Relaxed structures from a DFT study of these cases:
- a 2-atom Rh cluster on graphene
- a single Rh adatom on graphene
- a 3-atom Rh cluster on graphene
- a 4-atom Rh cluster on graphene
- a 5-atom Rh cluster on graphene
- a 6-atom Rh cluster on graphene

They can include metastable forms and reference structures, such as a clean host or a free molecule. Learned potentials proposed many of the starting structures, and made any amorphous part.

A slab (C50Rh5, net moment 5 μB), relaxed in r2SCAN+rVV10:
55
Lattice="12.2745 0 0 6.1372 10.63 0 0 0 18.5" pbc="T T F"
C 3.683 6.379 1.832
C 4.908 7.087 1.847
C 14.735 7.092 1.837
C 14.731 8.505 1.84
C 4.911 0 1.938
C 7.364 0 1.89
C 6.138 0.707 1.904
C 6.135 2.122 1.906
C 4.911 2.834 1.9
C 2.463 4.255 1.939
C 4.905 4.25 1.874
C 3.684 4.963 1.862
C 6.128 4.962 1.9
C 6.128 6.38 1.89
C 13.511 6.385 1.912
C 4.909 8.504 1.875
C 12.284 8.509 1.926
C 6.136 9.21 1.938
C 13.506 9.214 1.866
C 15.959 9.21 1.87
C 3.687 0.707 1.973
C 8.586 0.705 1.952
C 3.69 2.124 1.952
C 8.573 2.114 2.04
C 2.477 2.836 2.013
C 7.354 2.831 1.964
C 7.34 4.249 1.984
C 13.523 4.97 1.991
C 7.352 7.092 1.958
C 12.296 7.102 1.988
C 7.36 8.508 1.967
C 8.589 9.215 2.014
C 11.048 9.219 1.979
C 6.137 10.621 2.022
C 8.597 10.628 2.015
C 15.958 10.622 1.954
C 1.236 0.69 2.073
C 11.044 0.683 2.067
C 8.558 4.973 2.124
C 8.561 6.39 2.068
C 9.816 8.524 2.053
C 1.258 2.11 2.153
C 9.797 2.813 2.245
C 12.302 4.264 2.198
C 11.062 6.404 2.207
C 9.803 7.101 2.177
C 11.035 2.1 2.28
C 12.302 2.82 2.292
C 9.793 4.259 2.288
C 11.066 4.962 2.259
Rh 12.954 2.472 4.223
Rh 10.467 6.901 4.189
Rh 9.158 4.68 4.255
Rh 11.719 4.682 4.302
Rh 10.424 2.441 4.372

A slab (C50Rh5, net moment 4.8 μB), relaxed in r2SCAN+rVV10:
55
Lattice="12.2745 0 0 6.1372 10.63 0 0 0 18.5" pbc="T T F"
C 15.959 9.214 1.844
C 7.369 0.006 1.911
C 9.82 -0.001 1.863
C 1.225 0.707 1.924
C 8.591 0.705 1.893
C 11.045 0.703 1.886
C 6.138 2.13 1.949
C 4.913 4.251 1.947
C 3.69 6.379 1.907
C 4.906 7.087 1.892
C 14.741 7.094 1.907
C 4.91 8.505 1.863
C 14.74 8.51 1.866
C 6.132 9.214 1.889
C 13.514 9.219 1.91
C 18.409 10.629 1.888
C 2.448 0.003 1.973
C 4.916 0.023 2.029
C 3.683 0.715 1.995
C 6.142 0.715 1.961
C 1.226 2.119 1.968
C 3.684 2.127 1.97
C 8.588 2.119 1.952
C 11.047 2.115 1.965
C 2.46 2.833 1.99
C 4.911 2.835 1.959
C 7.359 2.83 1.959
C 9.81 2.811 2.017
C 12.276 2.809 2.027
C 2.478 4.246 2.023
C 7.351 4.244 1.999
C 3.69 4.962 1.956
C 6.13 4.958 1.958
C 6.13 6.378 1.951
C 13.531 6.394 2.015
C 7.34 7.091 2.02
C 7.356 8.51 1.97
C 12.303 8.521 2.018
C 8.571 9.227 2.035
C 8.562 4.943 2.106
C 13.525 4.969 2.142
C 12.303 7.103 2.098
C 11.067 9.229 2.148
C 9.797 4.229 2.158
C 12.289 4.23 2.213
C 11.033 4.941 2.234
C 8.561 6.37 2.16
C 11.06 6.385 2.233
C 9.795 7.084 2.239
C 9.808 8.527 2.22
Rh 13.011 4.589 4.177
Rh 11.726 6.766 4.217
Rh 10.484 8.966 4.183
Rh 10.439 4.541 4.276
Rh 9.153 6.759 4.272

A slab (C50Rh5, net moment 5 μB), relaxed in r2SCAN+rVV10:
55
Lattice="12.2745 0 0 6.1372 10.63 0 0 0 18.5" pbc="T T F"
C 4.908 0.001 1.95
C 6.135 0.709 1.94
C 6.14 2.123 1.924
C 8.594 2.128 1.94
C 4.912 2.827 1.935
C 7.366 2.831 1.925
C 9.82 2.837 1.95
C 7.37 4.246 1.935
C 0.005 0.008 2.022
C 2.455 0.001 1.98
C 7.36 0.007 1.97
C 9.82 0.018 2.02
C 1.231 0.713 1.988
C 3.682 0.709 1.955
C 8.589 0.716 1.97
C 11.05 0.721 1.994
C 3.682 2.123 1.953
C 11.048 2.131 1.965
C 13.501 2.128 1.978
C 2.455 2.833 1.979
C 12.276 2.837 1.976
C 2.452 4.244 2.014
C 4.918 4.237 1.96
C 9.819 4.253 1.955
C 12.273 4.252 1.991
C 3.686 4.941 2.027
C 6.147 4.946 1.961
C 8.595 4.96 1.953
C 11.046 4.961 1.98
C 13.498 4.957 2.03
C 6.152 6.366 2.027
C 8.593 6.378 1.979
C 11.041 6.377 1.988
C 7.373 7.086 2.015
C 9.818 7.088 1.979
C 12.265 7.086 2.022
C 7.37 8.506 2.029
C 9.817 8.504 1.976
C 12.263 8.508 1.995
C 8.594 9.215 1.991
C 11.043 9.214 1.966
C 13.486 9.222 2.02
C 3.692 6.358 2.099
C 13.484 6.37 2.072
C 4.923 7.069 2.099
C 14.71 8.517 2.109
C 6.153 9.224 2.071
C 15.955 9.235 2.109
C 14.717 7.086 2.169
C 4.916 8.515 2.168
Rh 4.541 6.312 4.176
Rh 14.634 7.658 4.271
Rh 16.739 8.874 4.271
Rh 15.331 6.567 6.326
Rh 5.063 7.726 6.325

A slab (C50Rh5, net moment 6.8 μB), relaxed in r2SCAN+rVV10:
55
Lattice="12.2745 0 0 6.1372 10.63 0 0 0 18.5" pbc="T T F"
C 2.457 0.002 1.901
C 4.908 0.001 1.929
C 1.231 0.712 1.904
C 3.683 0.709 1.909
C 1.227 2.126 1.911
C 3.682 2.122 1.935
C 6.14 2.123 1.949
C 11.048 2.132 1.927
C 2.453 2.827 1.949
C 7.366 2.831 1.949
C 9.819 2.836 1.929
C 12.274 2.835 1.909
C 9.819 4.252 1.909
C 12.271 4.251 1.913
C 8.596 4.959 1.935
C 11.044 4.96 1.9
C 8.6 6.376 1.948
C 11.043 6.377 1.904
C 9.819 7.087 1.911
C 9.819 8.505 1.909
C 8.595 9.216 1.913
C 11.042 9.215 1.927
C 0.008 0.008 1.951
C 7.359 0.006 2.021
C 6.135 0.708 1.957
C 8.589 0.717 2.021
C 11.049 0.72 1.981
C 8.594 2.127 1.957
C 4.912 2.826 1.96
C 4.921 4.233 2.03
C 7.371 4.245 1.96
C 14.721 4.24 2.023
C 6.148 4.941 2.03
C 13.492 4.957 1.975
C 13.48 6.37 2.02
C 7.379 7.088 2.022
C 12.264 7.084 1.951
C 7.373 8.511 1.974
C 12.264 8.508 1.982
C 6.155 9.228 2.02
C 9.82 0.024 2.075
C 3.682 4.935 2.117
C 6.16 6.365 2.117
C 13.481 9.224 2.075
C 14.7 7.083 2.219
C 4.928 8.527 2.218
C 14.706 8.513 2.237
C 15.961 9.237 2.237
C 3.673 6.354 2.299
C 4.935 7.082 2.299
Rh 3.49 5.592 4.266
Rh 5.688 6.861 4.265
Rh 14.447 7.824 4.303
Rh 16.689 9.118 4.303
Rh 16.186 7.4 6.04

A slab (C50Rh5, net moment 0.5 μB), relaxed in PBEsol:
55
Lattice="12.294 0 0 6.147 10.6469 0 0 0 18.5294" pbc="T T F"
C 14.763 8.524 1.833
C 15.986 9.23 1.823
C -0.002 -0.001 1.897
C 7.38 0.008 1.888
C 9.835 0 1.852
C 1.226 0.708 1.936
C 8.605 0.706 1.879
C 11.063 0.705 1.893
C 6.146 2.132 1.938
C 8.599 2.122 1.948
C 7.37 2.833 1.944
C 4.919 4.257 1.937
C 3.697 4.971 1.948
C 6.139 4.967 1.945
C 3.697 6.388 1.883
C 4.914 7.099 1.879
C 14.766 7.105 1.874
C 4.918 8.518 1.853
C 6.143 9.229 1.896
C 13.536 9.235 1.878
C 2.452 0.004 1.988
C 4.924 0.023 2.042
C 3.688 0.716 2.009
C 6.153 0.717 1.952
C 1.229 2.122 1.981
C 3.689 2.13 1.978
C 11.065 2.117 1.984
C 2.464 2.837 2.003
C 4.918 2.84 1.955
C 9.824 2.814 2.037
C 12.296 2.811 2.046
C 7.359 4.249 1.984
C 2.482 4.253 2.033
C 6.138 6.386 1.951
C 13.555 6.406 1.986
C 7.35 7.101 2.043
C 7.366 8.524 1.992
C 12.325 8.537 1.995
C 8.57 4.948 2.102
C 13.548 4.98 2.133
C 12.331 7.119 2.086
C 8.583 9.243 2.058
C 11.087 9.243 2.148
C 9.804 4.233 2.175
C 12.313 4.235 2.233
C 8.568 6.374 2.182
C 9.824 8.546 2.248
C 11.05 4.945 2.301
C 11.09 6.402 2.302
C 9.808 7.096 2.308
Rh 13.027 4.617 4.145
Rh 10.434 4.556 4.207
Rh 9.171 6.744 4.215
Rh 11.756 6.781 4.182
Rh 10.513 8.963 4.161

A slab (C50Rh5, net moment 0.7 μB), relaxed in rev-vdW-DF2:
55
Lattice="12.3195 0 0 6.1598 10.669 0 0 0 18.5679" pbc="T T F"
C 14.792 8.54 1.84
C 16.018 9.248 1.832
C -0.002 -0.001 1.909
C 7.395 0.007 1.888
C 9.856 0 1.861
C 1.229 0.71 1.944
C 6.165 0.718 1.947
C 8.622 0.708 1.881
C 11.086 0.707 1.904
C 6.159 2.136 1.929
C 8.618 2.127 1.945
C 4.929 2.846 1.946
C 7.387 2.84 1.935
C 4.93 4.266 1.927
C 3.704 4.981 1.945
C 6.153 4.977 1.933
C 3.704 6.401 1.886
C 6.151 6.4 1.942
C 4.924 7.113 1.879
C 14.794 7.119 1.881
C 4.928 8.536 1.859
C 6.156 9.248 1.903
C 13.562 9.253 1.883
C 2.457 0.003 1.99
C 4.934 0.021 2.036
C 3.697 0.717 2.005
C 1.231 2.127 1.989
C 3.697 2.135 1.973
C 11.088 2.123 1.996
C 2.469 2.843 2.004
C 9.846 2.822 2.038
C 2.485 4.263 2.034
C 7.378 4.259 1.968
C 13.58 6.418 2
C 7.367 7.115 2.035
C 7.383 8.541 1.993
C 12.348 8.552 2.002
C 12.322 2.819 2.063
C 8.591 4.96 2.088
C 12.355 7.133 2.104
C 8.602 9.261 2.063
C 9.826 4.243 2.18
C 13.575 4.99 2.154
C 8.588 6.388 2.178
C 11.109 9.262 2.156
C 12.338 4.244 2.26
C 11.072 4.955 2.329
C 11.113 6.416 2.338
C 9.827 7.111 2.329
C 9.845 8.564 2.261
Rh 13.064 4.625 4.207
Rh 10.53 9.003 4.206
Rh 10.44 4.555 4.264
Rh 9.16 6.761 4.261
Rh 11.752 6.788 4.259

A slab (C50Rh5, net moment 5 μB), relaxed in PBEsol:
55
Lattice="12.294 0 0 6.147 10.6469 0 0 0 18.5294" pbc="T T F"
C 4.915 0.001 1.944
C 3.688 0.71 1.943
C 6.145 0.71 1.943
C 3.687 2.126 1.945
C 6.15 2.126 1.925
C 8.607 2.131 1.943
C 4.92 2.831 1.933
C 7.378 2.835 1.925
C 9.836 2.842 1.944
C 7.382 4.252 1.934
C 9.835 4.259 1.943
C 8.609 4.968 1.945
C 0.005 0.009 2.025
C 2.459 0.001 1.966
C 7.372 0.007 1.99
C 1.233 0.714 1.977
C 8.603 0.718 1.99
C 11.067 0.723 2.004
C 11.065 2.135 1.959
C 13.522 2.131 1.966
C 2.458 2.837 1.969
C 12.295 2.841 1.963
C 2.454 4.25 2.013
C 4.926 4.241 1.968
C 12.292 4.258 1.977
C 3.691 4.947 2.037
C 6.158 4.953 1.968
C 11.063 4.969 1.966
C 13.519 4.964 2.024
C 6.165 6.375 2.037
C 8.607 6.388 1.97
C 11.059 6.387 1.978
C 7.386 7.098 2.013
C 9.834 7.1 1.966
C 12.283 7.098 2.025
C 7.383 8.519 2.025
C 9.833 8.518 1.963
C 12.281 8.522 2.004
C 8.608 9.229 1.977
C 11.06 9.23 1.959
C 9.835 0.021 2.05
C 3.697 6.366 2.112
C 13.503 6.379 2.082
C 4.932 7.079 2.112
C 6.165 9.241 2.082
C 13.505 9.238 2.051
C 14.738 7.095 2.193
C 4.928 8.529 2.193
C 14.73 8.531 2.168
C 15.982 9.254 2.167
Rh 4.554 6.31 4.115
Rh 14.682 7.624 4.26
Rh 16.793 8.843 4.26
Rh 15.388 6.519 6.285
Rh 5.104 7.679 6.285

A slab (C50Rh5, net moment 5 μB), relaxed in rev-vdW-DF2:
55
Lattice="12.3195 0 0 6.1598 10.669 0 0 0 18.5679" pbc="T T F"
C 6.158 0.711 1.947
C 6.162 2.131 1.929
C 8.625 2.135 1.947
C 4.93 2.838 1.938
C 7.393 2.841 1.929
C 7.397 4.262 1.939
C 0.005 0.008 2.025
C 2.464 0.001 1.979
C 4.926 0.001 1.953
C 7.387 0.006 1.984
C 9.856 0.018 2.039
C 1.235 0.716 1.987
C 3.696 0.712 1.957
C 8.621 0.718 1.984
C 11.09 0.724 2
C 3.695 2.131 1.955
C 11.088 2.138 1.966
C 13.551 2.136 1.977
C 2.464 2.844 1.98
C 9.856 2.848 1.953
C 12.321 2.847 1.975
C 2.46 4.26 2.018
C 4.936 4.252 1.967
C 9.855 4.268 1.957
C 12.317 4.267 1.99
C 3.698 4.959 2.038
C 6.169 4.965 1.967
C 8.627 4.978 1.956
C 11.086 4.979 1.979
C 13.547 4.975 2.031
C 6.176 6.389 2.038
C 8.625 6.401 1.98
C 11.082 6.401 1.987
C 7.4 7.112 2.019
C 9.854 7.114 1.978
C 12.31 7.112 2.025
C 7.397 8.537 2.031
C 9.853 8.535 1.975
C 12.308 8.539 2.001
C 8.625 9.248 1.99
C 11.083 9.248 1.967
C 13.536 9.255 2.04
C 3.705 6.381 2.121
C 13.533 6.394 2.08
C 4.941 7.095 2.121
C 6.176 9.259 2.08
C 16.015 9.27 2.15
C 14.769 7.111 2.192
C 4.937 8.547 2.191
C 14.763 8.547 2.15
Rh 4.56 6.33 4.185
Rh 14.694 7.658 4.304
Rh 16.821 8.887 4.304
Rh 15.39 6.566 6.358
Rh 5.102 7.739 6.357

A slab (C50Rh6), relaxed in r2SCAN+rVV10:
56
Lattice="12.2745 0 0 6.1372 10.63 0 0 0 18.5" pbc="T T F"
C 6.153 2.122 1.834
C 7.372 2.835 1.847
C 2.453 2.852 1.783
C 7.364 0.002 1.888
C 9.819 0 1.94
C 6.144 0.705 1.864
C 8.593 0.709 1.877
C 11.039 0.704 1.942
C 8.592 2.125 1.856
C 11.029 2.121 1.914
C 4.941 2.835 1.868
C 9.812 2.835 1.89
C 2.452 4.238 1.875
C 7.371 4.253 1.907
C 9.812 4.252 1.926
C 8.594 4.964 1.937
C 11.056 10.627 1.945
C 1.222 0.699 2.031
C 3.689 0.696 1.995
C 3.688 2.137 1.958
C 13.5 2.138 2.003
C 12.244 2.836 1.956
C 4.94 4.241 1.976
C 12.241 4.245 2.002
C 6.159 4.964 1.983
C 11.029 4.962 1.984
C 8.594 6.378 1.989
C 11.033 6.38 2.027
C 7.373 7.09 2.044
C 9.818 7.088 2.005
C 9.821 8.506 2.012
C 12.269 8.509 2.016
C 8.594 9.209 2.029
C 11.047 9.212 1.985
C 13.5 9.219 1.984
C 15.956 9.216 2.045
C 8.593 10.621 2.018
C 18.407 10.629 2.017
C 3.689 4.923 2.148
C 6.159 6.379 2.09
C 12.252 7.094 2.1
C 4.918 8.515 2.118
C 7.369 8.506 2.058
C 14.727 8.526 2.079
C 6.142 9.214 2.068
C 13.492 4.93 2.152
C 13.479 6.385 2.225
C 4.934 7.098 2.218
C 3.696 6.377 2.32
C 14.711 7.106 2.271
Rh 3.641 1.85 4.068
Rh 1.228 2.05 4.129
Rh 3.815 4.254 4.178
Rh 13.711 4.445 4.228
Rh 4.162 6.638 4.292
Rh 13.942 6.867 4.256

A slab (C50Rh6), relaxed in r2SCAN+rVV10:
56
Lattice="12.2745 0 0 6.1372 10.63 0 0 0 18.5" pbc="T T F"
C 11.044 0.71 1.849
C 9.821 2.832 1.849
C 6.136 6.381 1.849
C 4.913 8.503 1.849
C 9.828 0.001 1.857
C 12.267 -0.001 1.888
C 8.607 0.716 1.89
C 8.6 2.129 1.855
C 11.046 2.125 1.864
C 7.374 2.84 1.896
C 12.27 2.836 1.916
C 9.816 4.246 1.895
C 7.369 4.258 1.869
C 6.141 4.966 1.895
C 8.588 4.955 1.869
C 3.686 6.377 1.915
C 8.582 6.372 1.895
C 4.911 7.087 1.863
C 7.356 7.083 1.854
C 7.35 8.497 1.89
C 6.129 9.212 1.857
C 15.964 9.214 1.888
C 7.399 0.016 2.03
C 1.202 0.711 1.994
C 6.166 2.145 2.026
C 13.494 2.13 1.978
C 2.434 2.847 2.044
C 12.271 4.246 1.966
C 4.918 4.274 1.995
C 14.725 4.254 1.979
C 11.038 4.939 1.995
C 3.686 4.967 1.966
C 13.506 4.959 1.979
C 13.522 6.366 2.044
C 9.791 7.068 2.026
C 14.737 7.082 1.977
C 14.755 8.502 1.994
C 8.558 9.197 2.03
C 9.784 8.482 2.15
C 13.539 9.227 2.139
C 8.555 10.615 2.139
C 6.173 0.731 2.15
C 3.67 2.154 2.244
C 4.929 2.853 2.151
C 11.027 6.36 2.15
C 12.287 7.059 2.244
C 3.649 0.706 2.319
C 12.308 8.507 2.319
C 4.93 0.019 2.36
C 11.027 9.193 2.359
Rh 2.977 0.337 4.23
Rh 4.29 2.599 4.181
Rh 11.667 6.614 4.181
Rh 12.979 8.876 4.231
Rh 5.585 0.436 4.259
Rh 10.372 8.777 4.258

A slab (C50Rh6), relaxed in r2SCAN+rVV10:
56
Lattice="12.2745 0 0 6.1372 10.63 0 0 0 18.5" pbc="T T F"
C 9.822 2.837 1.847
C 7.363 4.25 1.849
C 11.05 0.712 1.914
C 3.683 2.137 1.896
C 6.139 2.143 1.885
C 8.595 2.133 1.883
C 11.047 2.127 1.863
C 13.499 2.132 1.899
C 2.452 2.841 1.873
C 4.911 2.844 1.854
C 7.368 2.842 1.853
C 12.271 2.835 1.853
C 2.458 4.245 1.875
C 9.816 4.245 1.858
C 12.273 4.243 1.859
C 4.913 4.252 1.852
C 11.046 4.944 1.894
C 13.502 4.949 1.902
C 3.685 4.954 1.9
C 6.137 4.959 1.867
C 8.589 4.954 1.89
C 6.134 6.375 1.92
C 9.827 0.004 1.972
C 12.271 0.006 1.967
C 1.213 0.727 1.997
C 3.681 0.743 2.025
C 6.141 0.746 2.023
C 8.607 0.73 1.985
C 11.044 6.34 2.034
C 13.503 6.343 2.031
C 3.696 6.359 1.998
C 8.578 6.357 1.996
C 4.913 7.08 1.969
C 7.357 7.082 1.981
C 4.914 8.506 1.98
C 7.344 8.492 2.047
C 6.133 9.21 1.981
C 15.977 9.224 2.039
C 2.449 0.025 2.149
C 4.909 0.042 2.145
C 7.371 0.039 2.131
C 9.814 7.047 2.141
C 14.735 7.061 2.15
C 12.275 7.045 2.154
C 14.759 8.501 2.237
C 8.562 9.216 2.243
C 9.806 8.474 2.318
C 13.516 9.243 2.312
C 12.281 8.477 2.357
C 11.041 9.24 2.355
Rh 9.798 7.721 4.236
Rh 14.837 7.749 4.179
Rh 8.495 9.979 4.182
Rh 11.017 10.031 4.249
Rh 13.538 10.015 4.221
Rh 12.318 7.703 4.257

A slab (C50Rh6, net moment 8 μB), relaxed in r2SCAN+rVV10:
56
Lattice="12.2745 0 0 6.1372 10.63 0 0 0 18.5" pbc="T T F"
C 1.23 0.709 1.978
C 3.675 0.709 2.006
C 6.126 0.698 2.049
C 11.061 0.708 1.989
C 1.23 2.125 1.978
C 3.675 2.126 2.007
C 11.061 2.127 1.988
C 2.453 2.836 1.987
C 4.897 2.843 2.025
C 9.834 2.842 2.024
C 12.28 2.836 1.976
C 4.903 4.263 1.991
C 7.364 4.268 2.029
C 9.823 4.258 2.008
C 12.277 4.253 1.98
C 14.728 4.253 1.981
C 3.679 4.965 1.979
C 6.131 4.973 1.993
C 8.596 4.967 2.01
C 11.049 4.961 1.988
C 13.502 4.96 1.979
C 6.136 6.383 1.98
C 8.592 6.38 1.99
C 11.045 6.376 1.98
C 13.502 6.376 1.983
C 15.956 6.381 1.982
C 4.908 7.089 1.982
C 7.365 7.089 1.983
C 9.819 7.084 1.98
C 12.273 7.081 1.979
C 14.729 7.085 1.99
C 4.912 8.503 1.99
C 7.365 8.504 1.979
C 9.816 8.5 1.978
C 12.268 8.492 1.991
C 14.733 8.498 2.011
C 6.139 9.211 1.982
C 8.591 9.212 1.981
C 11.04 9.201 1.989
C 13.501 9.196 2.029
C 15.96 9.206 2.01
C 6.143 10.629 1.977
C 8.591 10.629 1.986
C 11.034 10.621 2.023
C 15.971 10.623 2.026
C 8.607 0.705 2.053
C 6.126 2.136 2.051
C 8.607 2.13 2.053
C 7.36 2.849 2.056
C 13.497 10.616 2.055
Rh 6.632 0.124 4.203
Rh 8.872 1.409 4.171
Rh 6.633 2.695 4.21
Rh 8.035 0.183 6.296
Rh 5.804 1.407 6.261
Rh 8.038 2.633 6.299

A slab (C50Rh6), relaxed in PBEsol:
56
Lattice="12.294 0 0 6.147 10.6469 0 0 0 18.5294" pbc="T T F"
C 11.062 0.711 1.841
C 9.837 2.837 1.847
C 6.145 6.391 1.847
C 4.92 8.516 1.841
C 9.845 0 1.852
C 12.286 -0.001 1.885
C 8.623 0.718 1.893
C 8.616 2.133 1.856
C 11.064 2.129 1.858
C 7.388 2.846 1.904
C 12.29 2.841 1.912
C 7.38 4.265 1.873
C 9.831 4.253 1.9
C 6.151 4.974 1.9
C 8.602 4.962 1.873
C 3.692 6.386 1.912
C 8.594 6.382 1.903
C 4.918 7.098 1.858
C 7.367 7.095 1.856
C 7.359 8.51 1.893
C 6.137 9.227 1.852
C 15.99 9.228 1.885
C 7.415 0.017 2.043
C 1.202 0.714 1.998
C 13.515 2.135 1.977
C 6.179 2.151 2.043
C 2.439 2.851 2.05
C 4.926 4.281 2.007
C 12.291 4.253 1.968
C 14.748 4.261 1.982
C 11.056 4.946 2.007
C 3.691 4.974 1.968
C 13.528 4.967 1.982
C 13.543 6.377 2.05
C 9.803 7.077 2.043
C 14.761 7.093 1.977
C 14.78 8.514 1.998
C 8.567 9.21 2.042
C 6.186 0.733 2.162
C 3.676 2.156 2.248
C 4.939 2.859 2.168
C 11.043 6.369 2.168
C 12.306 7.071 2.248
C 9.796 8.495 2.162
C 13.564 9.242 2.152
C 8.565 10.632 2.151
C 4.938 0.019 2.348
C 3.655 0.707 2.316
C 12.327 8.521 2.316
C 11.044 9.208 2.348
Rh 3.001 0.324 4.212
Rh 5.586 0.424 4.235
Rh 4.296 2.572 4.174
Rh 11.686 6.655 4.174
Rh 10.396 8.803 4.235
Rh 12.981 8.903 4.213

A slab (C50Rh6), relaxed in rev-vdW-DF2:
56
Lattice="12.3195 0 0 6.1598 10.669 0 0 0 18.5679" pbc="T T F"
C 9.864 0 1.86
C 12.312 0 1.892
C 8.638 0.718 1.894
C 11.084 0.712 1.852
C 8.632 2.137 1.859
C 11.086 2.133 1.866
C 7.401 2.85 1.901
C 9.857 2.842 1.853
C 12.316 2.846 1.917
C 7.395 4.273 1.873
C 9.852 4.262 1.901
C 6.164 4.984 1.901
C 8.62 4.973 1.873
C 3.7 6.4 1.917
C 6.159 6.404 1.853
C 8.614 6.396 1.901
C 4.929 7.113 1.866
C 7.383 7.11 1.859
C 4.931 8.534 1.852
C 7.377 8.529 1.894
C 6.152 9.246 1.859
C 16.023 9.247 1.892
C 7.426 0.015 2.042
C 1.207 0.715 2.002
C 13.544 2.139 1.98
C 6.189 2.152 2.038
C 2.445 2.857 2.048
C 4.936 4.289 2.004
C 12.316 4.262 1.968
C 14.779 4.27 1.978
C 3.699 4.985 1.968
C 11.079 4.958 2.004
C 13.556 4.977 1.978
C 13.57 6.39 2.048
C 9.827 7.094 2.038
C 14.791 7.108 1.98
C 14.809 8.532 2.002
C 8.59 9.231 2.041
C 6.196 0.733 2.167
C 4.948 2.864 2.167
C 11.067 6.383 2.167
C 9.819 8.514 2.167
C 13.59 9.261 2.159
C 8.585 10.655 2.159
C 3.662 0.709 2.334
C 3.684 2.162 2.256
C 12.332 7.085 2.256
C 12.353 8.537 2.334
C 4.948 0.019 2.371
C 11.068 9.227 2.371
Rh 4.302 2.607 4.205
Rh 11.713 6.64 4.205
Rh 2.991 0.334 4.256
Rh 5.604 0.436 4.281
Rh 10.411 8.811 4.281
Rh 13.024 8.912 4.256

A slab (C50Rh6, net moment 7.8 μB), relaxed in PBEsol:
56
Lattice="12.294 0 0 6.147 10.6469 0 0 0 18.5294" pbc="T T F"
C 1.233 0.711 1.969
C 3.68 0.71 2.013
C 11.081 0.709 1.991
C 1.233 2.129 1.969
C 3.68 2.129 2.014
C 11.081 2.13 1.99
C 2.457 2.841 1.982
C 4.902 2.85 2.045
C 9.853 2.848 2.04
C 12.301 2.841 1.969
C 4.91 4.272 1.999
C 7.375 4.278 2.049
C 9.839 4.266 2.015
C 12.296 4.261 1.972
C 14.751 4.26 1.975
C 3.684 4.973 1.976
C 6.14 4.982 2.001
C 8.61 4.976 2.018
C 11.067 4.97 1.984
C 13.524 4.969 1.97
C 6.145 6.394 1.977
C 8.605 6.39 1.986
C 11.063 6.386 1.973
C 13.524 6.386 1.976
C 15.981 6.391 1.976
C 4.915 7.1 1.976
C 7.376 7.1 1.977
C 9.834 7.095 1.973
C 12.292 7.092 1.974
C 14.752 7.096 1.986
C 4.92 8.517 1.986
C 7.376 8.517 1.969
C 9.831 8.513 1.971
C 12.287 8.504 1.996
C 14.757 8.51 2.017
C 6.149 9.226 1.973
C 8.604 9.226 1.972
C 11.056 9.214 1.993
C 13.522 9.209 2.045
C 15.986 9.22 2.016
C 6.154 10.645 1.97
C 8.604 10.645 1.981
C 11.049 10.636 2.04
C 16 10.639 2.041
C 6.134 0.697 2.078
C 8.622 0.705 2.073
C 6.134 2.142 2.082
C 8.623 2.135 2.075
C 7.371 2.856 2.085
C 13.518 10.63 2.079
Rh 8.894 1.408 4.126
Rh 6.655 0.142 4.174
Rh 6.652 2.671 4.182
Rh 8.068 0.172 6.231
Rh 8.065 2.626 6.238
Rh 5.863 1.396 6.256

A slab (C50Rh6, net moment 7.8 μB), relaxed in rev-vdW-DF2:
56
Lattice="12.3195 0 0 6.1598 10.669 0 0 0 18.5679" pbc="T T F"
C 1.235 0.712 1.975
C 3.688 0.711 2.011
C 11.102 0.711 1.993
C 1.235 2.133 1.975
C 3.688 2.134 2.012
C 11.102 2.135 1.992
C 2.462 2.846 1.987
C 12.325 2.846 1.975
C 4.913 2.854 2.039
C 9.871 2.853 2.039
C 4.92 4.279 1.997
C 7.39 4.285 2.045
C 9.86 4.274 2.017
C 12.321 4.269 1.98
C 14.782 4.269 1.981
C 3.692 4.983 1.98
C 6.153 4.991 1.999
C 8.627 4.985 2.018
C 11.09 4.98 1.99
C 13.552 4.979 1.979
C 6.158 6.407 1.982
C 8.623 6.404 1.992
C 11.086 6.399 1.981
C 13.552 6.399 1.984
C 16.015 6.404 1.982
C 4.926 7.115 1.983
C 7.392 7.115 1.984
C 9.855 7.11 1.98
C 12.318 7.107 1.98
C 14.783 7.111 1.993
C 4.93 8.534 1.992
C 7.392 8.535 1.979
C 9.852 8.531 1.977
C 12.313 8.523 1.997
C 14.787 8.529 2.019
C 6.162 9.245 1.982
C 8.622 9.245 1.98
C 11.08 9.235 1.994
C 13.55 9.229 2.044
C 16.019 9.24 2.018
C 6.165 10.668 1.976
C 8.622 10.668 1.986
C 11.073 10.66 2.037
C 16.031 10.661 2.041
C 6.148 0.7 2.083
C 8.639 0.707 2.084
C 6.148 2.145 2.085
C 8.639 2.139 2.084
C 7.387 2.861 2.09
C 13.546 10.653 2.088
Rh 6.655 0.139 4.233
Rh 8.912 1.416 4.189
Rh 6.656 2.692 4.237
Rh 8.078 0.175 6.315
Rh 5.85 1.415 6.328
Rh 8.081 2.657 6.317
